Relaxed structures from a DFT study of the N vacancy at the top of the slip by 1/2[1-10] on (110) in TiN (Fm-3m)

They can include metastable forms and reference structures, such as a clean host or a free molecule. Learned potentials proposed many of the starting structures, and made any amorphous part.

A guest at one site (N59Ti60), relaxed in r2SCAN with the slip held:
119
Lattice="5.9855 -4.2324 0 5.9855 4.2324 0 0 -2.1162 22.8036" pbc="T T T"
Ti 4.49 -2.116 0.797
Ti 7.482 -2.116 0.793
N 1.496 0 0.796
N 4.49 0 0.797
N 7.482 0 0.798
N 10.474 0 0.797
Ti 4.489 2.116 0.797
Ti 7.482 2.116 0.795
Ti 5.986 -4.231 2.303
N 2.993 -2.116 2.294
N 5.985 -2.116 2.296
N 8.979 -2.116 2.296
Ti 2.992 0.001 2.303
Ti 5.984 -0.002 2.303
Ti 8.979 -0.002 2.303
N 5.985 2.116 2.294
Ti 4.485 -2.116 3.784
Ti 7.482 -2.116 3.784
N 1.496 0 3.79
N 4.489 0 3.791
N 7.482 0 3.789
N 10.475 0 3.791
Ti 4.493 2.116 3.784
Ti 7.482 2.116 3.781
Ti 5.988 -4.235 5.279
N 2.997 -2.116 5.291
N 5.984 -2.116 5.289
N 8.98 -2.116 5.289
Ti 2.99 -0.003 5.279
Ti 5.989 0.003 5.279
Ti 8.975 0.003 5.279
N 5.981 2.116 5.291
Ti 4.497 -2.116 6.807
Ti 7.482 -2.117 6.797
N 1.496 -0.002 6.782
N 4.489 0 6.78
N 7.482 0.001 6.782
N 10.475 0 6.78
Ti 4.482 2.117 6.807
Ti 7.482 2.117 6.772
Ti 5.991 -4.227 8.3
N 2.999 -2.116 8.302
N 5.994 -2.116 8.307
N 8.97 -2.116 8.307
Ti 2.987 0.006 8.3
Ti 5.99 -0.006 8.299
Ti 8.973 -0.006 8.299
N 5.979 2.116 8.302
Ti 4.506 -2.116 9.72
Ti 7.482 -2.116 9.671
N 1.496 0.018 9.748
N 4.49 0 9.715
N 7.482 -0.019 9.747
N 10.473 0 9.715
Ti 4.472 2.116 9.72
Ti 7.482 2.117 9.664
Ti 4.489 -4.233 11.698
N 1.496 -2.116 11.693
N 4.469 -2.116 11.693
N 10.494 -2.116 11.693
Ti 1.496 -0.134 11.721
Ti 4.489 0 11.698
Ti 7.482 0.135 11.72
N 5.99 -4.23 13.093
Ti 3.016 -2.117 13.145
Ti 5.967 -2.116 13.118
Ti 8.997 -2.116 13.118
N 2.988 0.002 13.093
N 5.99 -0.002 13.092
N 8.974 -0.002 13.092
Ti 5.962 2.116 13.145
Ti 4.489 -4.232 14.588
Ti 7.482 -4.205 14.608
N 1.496 -2.116 14.632
N 4.51 -2.117 14.627
N 7.482 -2.116 14.609
N 10.454 -2.117 14.627
Ti 4.489 0 14.588
Ti 7.482 -0.028 14.607
N 5.983 -4.233 16.113
Ti 2.983 -2.116 16.132
Ti 5.998 -2.117 16.114
Ti 8.966 -2.117 16.114
N 2.995 0 16.113
N 5.984 0 16.113
N 8.98 0 16.113
Ti 5.995 2.117 16.132
Ti 4.489 -4.232 17.625
Ti 7.482 -4.234 17.625
N 1.496 -2.116 17.611
N 4.492 -2.116 17.61
N 7.482 -2.116 17.613
N 10.472 -2.116 17.61
Ti 4.489 0 17.625
Ti 7.482 0.002 17.626
N 5.983 -4.233 19.11
Ti 2.988 -2.116 19.099
Ti 5.986 -2.116 19.104
Ti 8.978 -2.116 19.104
N 2.995 0 19.11
N 5.983 0 19.11
N 8.981 0 19.11
Ti 5.99 2.116 19.099
Ti 4.489 -4.232 20.61
Ti 7.482 -4.233 20.602
N 1.496 -2.117 20.61
N 4.487 -2.116 20.605
N 7.482 -2.116 20.609
N 10.477 -2.116 20.605
Ti 4.49 0 20.61
Ti 7.482 0.001 20.602
N 5.986 -4.232 22.103
Ti 2.996 -2.116 22.105
Ti 5.986 -2.117 22.103
Ti 8.978 -2.117 22.103
N 2.993 0 22.103
N 5.986 0 22.103
N 8.978 0 22.103
Ti 5.983 2.117 22.105

A guest at one site (N59Ti60), relaxed in r2SCAN with the slip held:
119
Lattice="5.9855 -4.2324 0 5.9855 4.2324 0 0 -2.1162 22.8036" pbc="T T T"
Ti 4.49 -2.116 0.8
Ti 7.481 -2.116 0.8
N 1.496 0 0.796
N 4.489 0 0.796
N 7.482 0 0.796
N 10.475 0 0.796
Ti 4.488 2.116 0.798
Ti 7.483 2.116 0.798
Ti 5.985 -4.232 2.301
N 2.993 -2.116 2.294
N 5.985 -2.116 2.295
N 8.978 -2.116 2.294
Ti 2.993 0 2.303
Ti 5.985 0 2.301
Ti 8.978 0 2.303
N 5.985 2.116 2.294
Ti 4.487 -2.117 3.778
Ti 7.484 -2.117 3.778
N 1.496 0 3.786
N 4.489 0 3.787
N 7.482 0 3.787
N 10.475 0 3.786
Ti 4.489 2.117 3.779
Ti 7.482 2.117 3.779
Ti 5.985 -4.232 5.275
N 2.993 -2.116 5.286
N 5.985 -2.116 5.284
N 8.978 -2.116 5.286
Ti 2.991 0 5.274
Ti 5.985 -0.001 5.276
Ti 8.98 0 5.274
N 5.985 2.116 5.285
Ti 4.489 -2.117 6.792
Ti 7.482 -2.117 6.792
N 1.494 0 6.776
N 4.49 0 6.776
N 7.481 0 6.776
N 10.477 0 6.776
Ti 4.488 2.117 6.793
Ti 7.483 2.117 6.793
Ti 5.985 -4.232 8.288
N 2.993 -2.116 8.299
N 5.985 -2.114 8.299
N 8.978 -2.116 8.299
Ti 2.994 0 8.283
Ti 5.985 0 8.292
Ti 8.977 0 8.283
N 5.985 2.114 8.298
Ti 4.488 -2.11 9.698
Ti 7.483 -2.11 9.698
N 1.504 0 9.715
N 4.488 0 9.71
N 7.483 0 9.71
N 10.467 0 9.715
Ti 4.489 2.111 9.699
Ti 7.482 2.111 9.699
Ti 4.519 -4.233 11.666
Ti 7.452 -4.233 11.666
N 1.485 -2.106 11.698
N 4.501 -2.126 11.698
N 7.47 -2.126 11.698
N 10.486 -2.106 11.698
Ti 4.452 0 11.704
Ti 7.519 0 11.704
Ti 2.992 -2.116 13.111
Ti 8.979 -2.116 13.111
Ti 5.985 -2.039 13.124
N 2.971 0 13.119
N 5.985 0 13.08
N 9 0 13.119
Ti 5.985 2.038 13.124
N 1.487 -2.111 14.622
N 4.497 -2.121 14.622
N 7.474 -2.121 14.622
N 10.484 -2.111 14.622
Ti 4.48 -0.001 14.625
Ti 7.491 -0.001 14.625
Ti 4.431 -4.232 14.695
Ti 7.54 -4.232 14.695
N 5.985 -4.233 16.107
Ti 2.992 -2.116 16.104
Ti 5.985 -2.134 16.117
Ti 8.979 -2.116 16.104
N 2.997 0 16.131
N 5.985 0 16.126
N 8.974 0 16.131
Ti 5.985 2.133 16.116
Ti 4.507 -4.233 17.619
Ti 7.464 -4.233 17.619
N 1.495 -2.116 17.619
N 4.49 -2.116 17.619
N 7.481 -2.116 17.619
N 10.476 -2.116 17.619
Ti 4.483 0 17.619
Ti 7.488 0 17.619
N 5.985 -4.233 19.116
Ti 2.993 -2.116 19.113
Ti 5.985 -2.112 19.122
Ti 8.978 -2.116 19.113
N 2.993 0 19.114
N 5.985 0 19.103
N 8.978 0 19.114
Ti 5.985 2.112 19.122
Ti 4.486 -4.232 20.607
Ti 7.485 -4.232 20.607
N 1.498 -2.117 20.61
N 4.487 -2.115 20.61
N 7.484 -2.115 20.61
N 10.473 -2.117 20.61
Ti 4.498 0 20.613
Ti 7.473 0 20.613
N 5.985 -4.232 22.102
Ti 2.993 -2.116 22.1
Ti 5.985 -2.114 22.098
Ti 8.978 -2.116 22.1
N 2.992 0 22.103
N 5.985 0 22.109
N 8.979 0 22.103
Ti 5.985 2.114 22.099

A guest at one site (N59Ti60), relaxed in r2SCAN with the slip held:
119
Lattice="5.9855 -4.2324 0 5.9855 4.2324 0 0 -2.1162 22.8036" pbc="T T T"
Ti 4.487 -2.116 0.796
Ti 7.482 -2.118 0.793
N 1.496 0 0.798
N 4.489 0 0.794
N 7.482 0 0.795
N 10.475 0 0.794
Ti 4.491 2.116 0.796
Ti 7.482 2.118 0.792
Ti 5.984 -4.233 2.302
N 2.992 -2.116 2.294
N 5.986 -2.116 2.293
N 8.978 -2.116 2.293
Ti 2.994 0 2.302
Ti 5.986 0 2.302
Ti 8.978 0 2.302
N 5.986 2.116 2.294
Ti 4.49 -2.116 3.782
Ti 7.482 -2.115 3.78
N 1.496 0 3.789
N 4.489 0 3.79
N 7.482 0 3.79
N 10.474 0 3.79
Ti 4.488 2.116 3.782
Ti 7.482 2.115 3.779
Ti 5.986 -4.233 5.279
N 2.992 -2.116 5.287
N 5.986 -2.116 5.288
N 8.978 -2.116 5.288
Ti 2.992 0 5.279
Ti 5.984 0 5.279
Ti 8.979 0 5.279
N 5.986 2.116 5.287
Ti 4.489 -2.116 6.792
Ti 7.482 -2.115 6.793
N 1.496 0 6.778
N 4.489 0 6.779
N 7.482 0 6.778
N 10.475 0 6.779
Ti 4.49 2.116 6.792
Ti 7.482 2.116 6.797
Ti 5.987 -4.233 8.29
N 2.992 -2.116 8.301
N 5.986 -2.116 8.303
N 8.977 -2.116 8.303
Ti 2.991 0 8.29
Ti 5.987 0.001 8.291
Ti 8.977 0.001 8.291
N 5.987 2.116 8.301
Ti 4.488 -2.116 9.694
Ti 7.482 -2.116 9.709
N 1.496 -0.001 9.725
N 4.489 0 9.71
N 7.482 0 9.725
N 10.475 0 9.71
Ti 4.49 2.116 9.694
Ti 7.482 2.116 9.708
Ti 4.49 -4.233 11.711
Ti 7.482 -4.221 11.726
N 1.496 -2.116 11.695
N 4.477 -2.116 11.688
N 7.482 -2.116 11.706
N 10.486 -2.116 11.688
Ti 4.489 0 11.711
Ti 7.482 -0.012 11.727
N 5.988 -4.228 13.115
Ti 3 -2.116 13.118
Ti 5.943 -2.117 13.055
Ti 9.021 -2.117 13.055
N 2.99 0.004 13.115
N 5.988 -0.004 13.114
N 8.975 -0.004 13.114
Ti 5.978 2.116 13.118
Ti 7.482 -4.318 14.629
Ti 4.489 -4.233 14.605
N 1.496 -2.116 14.629
N 4.505 -2.116 14.627
N 10.459 -2.116 14.627
Ti 4.489 0 14.605
Ti 7.482 0.086 14.63
N 5.991 -4.229 16.113
Ti 3.002 -2.116 16.13
N 2.987 0.003 16.113
N 5.991 -0.003 16.113
N 8.973 -0.003 16.113
Ti 5.976 2.116 16.13
Ti 5.938 -2.116 16.169
Ti 9.026 -2.116 16.169
Ti 4.489 -4.233 17.602
Ti 7.482 -4.205 17.622
N 1.496 -2.116 17.614
N 4.493 -2.116 17.621
N 7.482 -2.116 17.6
N 10.471 -2.116 17.621
Ti 4.49 0 17.602
Ti 7.482 -0.027 17.62
N 5.984 -4.233 19.109
Ti 2.995 -2.116 19.105
Ti 6.003 -2.117 19.102
Ti 8.961 -2.117 19.102
N 2.994 0 19.109
N 5.984 0 19.109
N 8.98 0 19.109
Ti 5.983 2.117 19.105
Ti 4.489 -4.232 20.611
Ti 7.482 -4.239 20.613
N 1.496 -2.116 20.602
N 4.49 -2.116 20.607
N 7.482 -2.116 20.61
N 10.474 -2.116 20.607
Ti 4.489 0 20.611
Ti 7.482 0.006 20.614
N 5.984 -4.233 22.105
Ti 2.989 -2.116 22.104
Ti 5.983 -2.117 22.103
Ti 8.981 -2.117 22.103
N 2.994 -0.001 22.105
N 5.984 0.001 22.105
N 8.98 0.001 22.105
Ti 5.99 2.117 22.104

A guest at one site (N59Ti60), relaxed in r2SCAN with the slip held:
119
Lattice="5.9855 -4.2324 0 5.9855 4.2324 0 0 -2.1162 22.8036" pbc="T T T"
Ti 4.489 -2.116 0.779
Ti 7.482 -2.098 0.791
N 1.496 0 0.793
N 4.491 0 0.801
N 7.482 0 0.781
N 10.473 0 0.801
Ti 4.489 2.116 0.779
Ti 7.482 2.098 0.79
Ti 5.984 -4.232 2.301
N 2.994 -2.116 2.291
N 5.984 -2.116 2.291
N 8.979 -2.116 2.291
Ti 2.994 0 2.301
Ti 6.003 -0.001 2.293
Ti 8.961 -0.001 2.293
N 5.985 2.117 2.291
Ti 4.489 -2.116 3.779
Ti 7.482 -2.119 3.784
N 1.496 0 3.78
N 4.49 0 3.786
N 7.482 0 3.789
N 10.473 0 3.786
Ti 4.489 2.116 3.779
Ti 7.482 2.118 3.785
Ti 5.992 -4.232 5.279
N 2.994 -2.115 5.286
N 5.984 -2.117 5.286
N 8.98 -2.117 5.286
Ti 2.986 0 5.279
Ti 5.983 0 5.277
Ti 8.981 0 5.277
N 5.984 2.117 5.286
Ti 4.489 -2.116 6.79
Ti 7.482 -2.115 6.788
N 1.496 0 6.778
N 4.489 0 6.774
N 7.482 0 6.775
N 10.475 0 6.774
Ti 4.489 2.116 6.79
Ti 7.482 2.115 6.787
Ti 5.984 -4.232 8.286
N 2.993 -2.117 8.3
N 5.985 -2.116 8.3
N 8.979 -2.116 8.3
Ti 2.995 0 8.286
Ti 5.986 0 8.289
Ti 8.977 0 8.289
N 5.985 2.116 8.3
Ti 4.49 -2.116 9.698
Ti 7.482 -2.117 9.697
N 1.496 0 9.714
N 4.488 0 9.715
N 7.482 0 9.714
N 10.476 0 9.715
Ti 4.488 2.117 9.698
Ti 7.482 2.117 9.695
Ti 4.489 -4.232 11.711
Ti 7.482 -4.233 11.71
N 1.496 -2.116 11.691
N 4.49 -2.116 11.695
N 7.482 -2.116 11.693
N 10.474 -2.116 11.695
Ti 4.489 0 11.711
Ti 7.482 0 11.71
N 5.985 -4.233 13.108
Ti 2.991 -2.116 13.113
Ti 5.984 -2.117 13.119
Ti 8.979 -2.117 13.119
N 2.993 0 13.108
N 5.985 0.001 13.107
N 8.979 0.001 13.107
Ti 5.987 2.116 13.113
Ti 4.489 -4.233 14.615
Ti 7.482 -4.241 14.611
N 1.496 -2.116 14.637
N 4.49 -2.116 14.631
N 7.482 -2.116 14.63
N 10.474 -2.116 14.631
Ti 4.489 0 14.615
Ti 7.482 0.009 14.611
N 5.985 -4.233 16.123
Ti 2.999 -2.116 16.132
Ti 6.003 -2.116 16.134
Ti 8.96 -2.116 16.134
N 2.993 -0.001 16.123
N 5.985 0.001 16.123
N 8.978 0.001 16.123
Ti 5.979 2.116 16.132
Ti 4.489 -4.232 17.643
Ti 7.482 -4.21 17.632
N 1.496 -2.116 17.621
N 4.489 -2.116 17.613
N 7.482 -2.116 17.636
N 10.474 -2.116 17.613
Ti 4.489 0 17.643
Ti 7.482 -0.022 17.632
N 5.993 -4.228 19.121
Ti 3.007 -2.116 19.108
Ti 5.935 -2.117 19.056
Ti 9.029 -2.117 19.056
N 2.985 0.005 19.121
N 5.993 -0.005 19.12
N 8.97 -0.005 19.12
Ti 5.971 2.117 19.108
Ti 7.482 -4.317 20.609
Ti 4.489 -4.232 20.608
N 1.496 -2.116 20.61
N 4.499 -2.116 20.61
N 10.464 -2.116 20.61
Ti 4.489 0 20.608
Ti 7.482 0.085 20.609
N 5.992 -4.227 22.097
Ti 3.007 -2.116 22.104
N 2.986 0.005 22.097
N 5.992 -0.005 22.097
N 8.972 -0.005 22.097
Ti 5.971 2.116 22.104
Ti 5.937 -2.116 22.151
Ti 9.027 -2.116 22.151

A guest at one site (N59Ti60), relaxed in r2SCAN with the slip held:
119
Lattice="5.9855 -4.2324 0 5.9855 4.2324 0 0 -2.1162 22.8036" pbc="T T T"
Ti 4.439 -2.116 0.842
Ti 7.531 -2.116 0.842
N 1.489 0.005 0.789
N 4.496 -0.005 0.789
N 7.474 -0.005 0.789
N 10.482 0.005 0.789
Ti 4.471 2.116 0.795
Ti 7.5 2.116 0.795
Ti 5.985 -4.216 2.295
N 2.994 -2.116 2.3
N 5.985 -2.116 2.274
N 8.977 -2.116 2.3
Ti 2.993 0 2.281
Ti 5.985 -0.016 2.295
Ti 8.978 0 2.281
N 5.985 2.116 2.291
Ti 4.507 -2.116 3.772
Ti 7.464 -2.116 3.772
N 1.498 0 3.784
N 4.488 0 3.784
N 7.483 0 3.784
N 10.473 0 3.784
Ti 4.484 2.116 3.778
Ti 7.487 2.116 3.778
Ti 5.985 -4.235 5.281
N 2.993 -2.116 5.284
N 5.985 -2.116 5.285
N 8.978 -2.116 5.284
Ti 2.993 0 5.278
Ti 5.985 0.002 5.281
Ti 8.978 0 5.278
N 5.985 2.116 5.278
Ti 4.489 -2.116 6.787
Ti 7.482 -2.116 6.787
N 1.498 -0.001 6.776
N 4.488 0.001 6.776
N 7.483 0.001 6.776
N 10.473 -0.001 6.776
Ti 4.493 2.117 6.791
Ti 7.478 2.117 6.791
Ti 5.985 -4.232 8.284
N 2.992 -2.116 8.296
N 5.985 -2.116 8.299
N 8.978 -2.116 8.296
Ti 2.993 0 8.286
Ti 5.985 0 8.283
Ti 8.978 0 8.286
N 5.985 2.116 8.301
Ti 4.488 -2.117 9.699
Ti 7.483 -2.117 9.699
N 1.496 0 9.713
N 4.49 0 9.713
N 7.481 0 9.713
N 10.475 0 9.713
Ti 4.488 2.117 9.699
Ti 7.483 2.117 9.699
Ti 4.488 -4.232 11.707
Ti 7.483 -4.232 11.707
N 1.496 -2.116 11.693
N 4.49 -2.116 11.693
N 7.481 -2.116 11.693
N 10.475 -2.116 11.693
Ti 4.488 -0.001 11.707
Ti 7.483 -0.001 11.707
N 5.985 -4.232 13.107
Ti 2.992 -2.116 13.12
Ti 5.985 -2.117 13.122
Ti 8.979 -2.116 13.12
N 2.993 0 13.11
N 5.985 0 13.105
N 8.978 0 13.11
Ti 5.985 2.116 13.122
Ti 4.489 -4.232 14.619
Ti 7.482 -4.232 14.619
N 1.498 -2.117 14.63
N 4.488 -2.115 14.63
N 7.483 -2.115 14.63
N 10.473 -2.117 14.63
Ti 4.493 -0.001 14.614
Ti 7.478 -0.001 14.614
N 5.985 -4.233 16.121
Ti 2.993 -2.116 16.128
Ti 5.985 -2.114 16.125
Ti 8.978 -2.116 16.128
N 2.992 0 16.122
N 5.985 0 16.128
N 8.979 0 16.122
Ti 5.985 2.114 16.124
Ti 4.507 -4.232 17.634
Ti 7.464 -4.232 17.634
N 1.497 -2.117 17.622
N 4.488 -2.116 17.622
N 7.483 -2.116 17.622
N 10.474 -2.117 17.622
Ti 4.484 0 17.628
Ti 7.487 0 17.628
N 5.985 -4.233 19.132
Ti 2.993 -2.116 19.125
Ti 5.985 -2.132 19.111
Ti 8.978 -2.116 19.125
N 2.991 0 19.106
N 5.985 0 19.115
N 8.98 0 19.106
Ti 5.985 2.133 19.111
Ti 4.439 -4.233 20.564
Ti 7.531 -4.233 20.564
N 1.489 -2.111 20.617
N 4.496 -2.121 20.617
N 7.475 -2.121 20.617
N 10.482 -2.111 20.617
Ti 4.471 0 20.611
Ti 7.5 0 20.611
Ti 2.993 -2.116 22.105
Ti 8.978 -2.116 22.105
Ti 5.985 -2.027 22.105
N 2.981 0 22.105
N 5.985 0 22.105
N 8.99 0 22.105
Ti 5.985 2.027 22.105
